Relaxed crystal structures

AgBr (Pm-3m), relaxed in HSE06:
{"group": "Pm-3m", "cell": {"a": 3.588}, "sites": [["Ag", "1a", 0, 0, 0], ["Br", "1b", 0.5, 0.5, 0.5]]}

AgBr (P42/mmc), relaxed in HSE06:
{"group": "P4_2/mmc", "cell": {"a": 4.061, "c": 7.556}, "sites": [["Ag", "2c", 0, 0.5, 0], ["Br", "2e", 0, 0, 0.25]]}

AgBr (Pm-3m), relaxed in HSE06:
{"group": "Pm-3m", "cell": {"a": 5.556}, "sites": [["Ag", "3c", 0, 0.5, 0.5], ["Br", "3d", 0.5, 0, 0]]}

AgBr (C2/m), relaxed in HSE06:
{"group": "C2/m", "cell": {"a": 15.578, "b": 4.716, "c": 11.47, "beta": 135.52}, "sites": [["Ag", "2c", 0, 0, 0.5], ["Ag", "4i", 0.4284, 0, 0.1592], ["Ag", "4i", 0.2807, 0, 0.6695], ["Br", "2b", 0, 0.5, 0], ["Br", "4i", 0.3404, 0, 0.4762], ["Br", "4i", 0.1427, 0, 0.8153]]}

AgBr (P-3m1), relaxed in HSE06:
{"group": "P-3m1", "cell": {"a": 4.272, "c": 18.924}, "sites": [["Ag", "2d", "1/3", "2/3", 0.0795], ["Ag", "2d", "2/3", "1/3", 0.2859], ["Ag", "1b", 0, 0, 0.5], ["Br", "1a", 0, 0, 0], ["Br", "2d", "1/3", "2/3", 0.2135], ["Br", "2d", "2/3", "1/3", 0.4197]]}

AgBr (P-3m1), no spin, relaxed in HSE06:
{"group": "P-3m1", "cell": {"a": 4.226, "c": 11.233}, "sites": [["Ag", "2d", "1/3", "2/3", 0.1376], ["Ag", "1b", 0, 0, 0.5], ["Br", "1a", 0, 0, 0], ["Br", "2d", "1/3", "2/3", 0.3623]]}

AgBr (P3m1), relaxed in HSE06:
{"group": "P3m1", "cell": {"a": 4.331, "c": 20.936}, "sites": [["Ag", "1c", "2/3", "1/3", 0.0648], ["Ag", "1a", 0, 0, 0.2185], ["Ag", "1b", "1/3", "2/3", 0.3711], ["Ag", "1c", "2/3", "1/3", 0.5226], ["Ag", "1b", "1/3", "2/3", 0.7027], ["Ag", "1a", 0, 0, 0.8831], ["Br", "1a", 0, 0, 0.0103], ["Br", "1b", "1/3", "2/3", 0.161], ["Br", "1c", "2/3", "1/3", 0.3139], ["Br", "1a", 0, 0, 0.4668], ["Br", "1c", "2/3", "1/3", 0.6498], ["Br", "1b", "1/3", "2/3", 0.83]]}

AgBr (P-3m1), relaxed in HSE06:
{"group": "P-3m1", "cell": {"a": 4.214, "c": 20.985}, "sites": [["Ag", "1a", 0, 0, 0], ["Ag", "2d", "2/3", "1/3", 0.1559], ["Ag", "2d", "2/3", "1/3", 0.3056], ["Ag", "1b", 0, 0, 0.5], ["Br", "2d", "1/3", "2/3", 0.0779], ["Br", "2c", 0, 0, 0.2337], ["Br", "2d", "2/3", "1/3", 0.426]]}

AgBr (P3m1), relaxed in HSE06:
{"group": "P3m1", "cell": {"a": 4.331, "c": 22.412}, "sites": [["Ag", "1b", "1/3", "2/3", 0.0534], ["Ag", "1c", "2/3", "1/3", 0.2229], ["Ag", "1a", 0, 0, 0.3924], ["Ag", "1b", "1/3", "2/3", 0.562], ["Ag", "1a", 0, 0, 0.7363], ["Ag", "1c", "2/3", "1/3", 0.9226], ["Br", "1a", 0, 0, -0.0041], ["Br", "1b", "1/3", "2/3", 0.1697], ["Br", "1c", "2/3", "1/3", 0.3392], ["Br", "1a", 0, 0, 0.5088], ["Br", "1b", "1/3", "2/3", 0.6783], ["Br", "1c", "2/3", "1/3", 0.8122]]}
